Relaxed structures: P63/mmc Ti(0001) on Immm Li2PdO2(011)

4 cells of Ti(0001) on 2 of Li2PdO2(011), with [11-20] along [100]; the film is strained by +2.0% and −2.6% in the plane and +0.1% along its normal. The learned potential PET-MAD placed the film on the substrate, for up to three pairs of terminations. DFT then relaxed up to 6 Å on each side of the interface, with the rest of the substrate held and the rest of the film rigid, and the same atoms of each slab alone.

The interface (Li28O28Pd14Ti20), relaxed in r2SCAN+rVV10:
90
Lattice="2.9884 0 0 0 9.8902 0 0 0 48" pbc="T T F"
Li 1.502 1.165 6.962
Li 0.008 6.11 6.962
O 0.005 2.253 7.39
O 1.499 7.198 7.39
Pd 1.498 3.559 7.879
Pd 0.004 8.504 7.879
O 0.003 4.852 8.379
O 1.498 9.797 8.379
Li 0.004 1.137 8.95
Li 1.498 6.083 8.95
Li 0.004 4.504 10.278
Li 1.499 9.449 10.278
O 0.001 0.811 10.81
O 1.495 5.756 10.81
Pd 1.495 2.097 11.319
Pd 0.001 7.042 11.319
O 0 3.381 11.828
O 1.494 8.326 11.828
Li 1.494 4.64 12.341
Li 0 9.585 12.341
Li 0 3.09 13.724
Li 1.494 8.035 13.724
O 1.494 4.349 14.238
O 0 9.294 14.238
Pd 1.494 0.688 14.761
Pd 0 5.633 14.761
O 0 1.972 15.284
O 1.494 6.918 15.284
Li 1.494 3.231 15.797
Li 0 8.177 15.797
Li 0 1.682 17.181
Li 1.494 6.627 17.181
O 1.494 2.941 17.694
O 0 7.886 17.694
Pd 0 4.225 18.217
Pd 1.494 9.17 18.217
O 0 0.564 18.74
O 1.494 5.509 18.74
Li 1.494 1.823 19.253
Li 0 6.768 19.253
Li 0 0.273 20.637
Li 1.494 5.218 20.637
O 1.494 1.532 21.15
O 0 6.477 21.15
Pd 0 2.817 21.673
Pd 1.494 7.762 21.673
O 1.494 4.101 22.197
O 0 9.046 22.197
Li 1.494 0.415 22.709
Li 0 5.36 22.709
Li 1.494 3.81 24.093
Li 0 8.755 24.093
O 1.494 0.124 24.606
O 0 5.069 24.606
Pd 1.494 6.358 25.018
Pd 0 1.402 25.108
O 0 7.637 25.493
O 1.494 2.708 25.614
Li 2.987 3.912 26.268
Li 1.494 8.737 26.343
Li 2.988 7.043 27.198
Li 1.491 2.419 27.427
O 1.494 7.736 28.082
O 2.985 3.141 28.303
Li 2.987 7.355 29.159
Li 1.488 2.619 29.532
Pd 2.984 4.723 29.643
Pd 1.492 9.158 29.892
O 2.982 6.489 30.841
O 2.981 1.887 30.889
Ti 1.486 0.889 31.759
Ti 1.488 5.774 31.881
Ti 2.982 8.234 31.872
Ti 2.981 3.335 32.099
Ti 2.982 0.086 34.143
Ti 2.983 5.077 34.233
Ti 1.488 7.483 34.174
Ti 1.488 2.494 34.262
Ti 1.494 0.79 36.521
Ti 2.988 3.263 36.521
Ti 1.494 5.736 36.521
Ti 2.988 8.208 36.521
Ti 2.981 0.054 38.878
Ti 1.487 2.526 38.878
Ti 2.981 4.999 38.878
Ti 1.487 7.471 38.878
Ti 1.487 0.811 41.052
Ti 2.981 3.284 41.052
Ti 1.487 5.757 41.052
Ti 2.981 8.229 41.052

The strained slab of P63/mmc Ti(0001) alone (Ti20), relaxed in r2SCAN+rVV10:
20
Lattice="2.9884 0 0 0 9.8902 0 0 0 22.4" pbc="T T F"
Ti 1.496 0.812 6.691
Ti 0.001 3.279 6.694
Ti 1.494 5.757 6.692
Ti 0.001 8.225 6.694
Ti 0 0.078 8.844
Ti 1.494 2.55 8.847
Ti 2.987 5.023 8.845
Ti 1.494 7.495 8.847
Ti 1.502 0.798 11.201
Ti 0.007 3.271 11.201
Ti 1.502 5.744 11.201
Ti 0.007 8.216 11.201
Ti 0 0.062 13.558
Ti 1.494 2.534 13.558
Ti 0 5.007 13.558
Ti 1.494 7.48 13.558
Ti 1.495 0.82 15.731
Ti 0.001 3.292 15.731
Ti 1.495 5.765 15.731
Ti 0.001 8.237 15.731
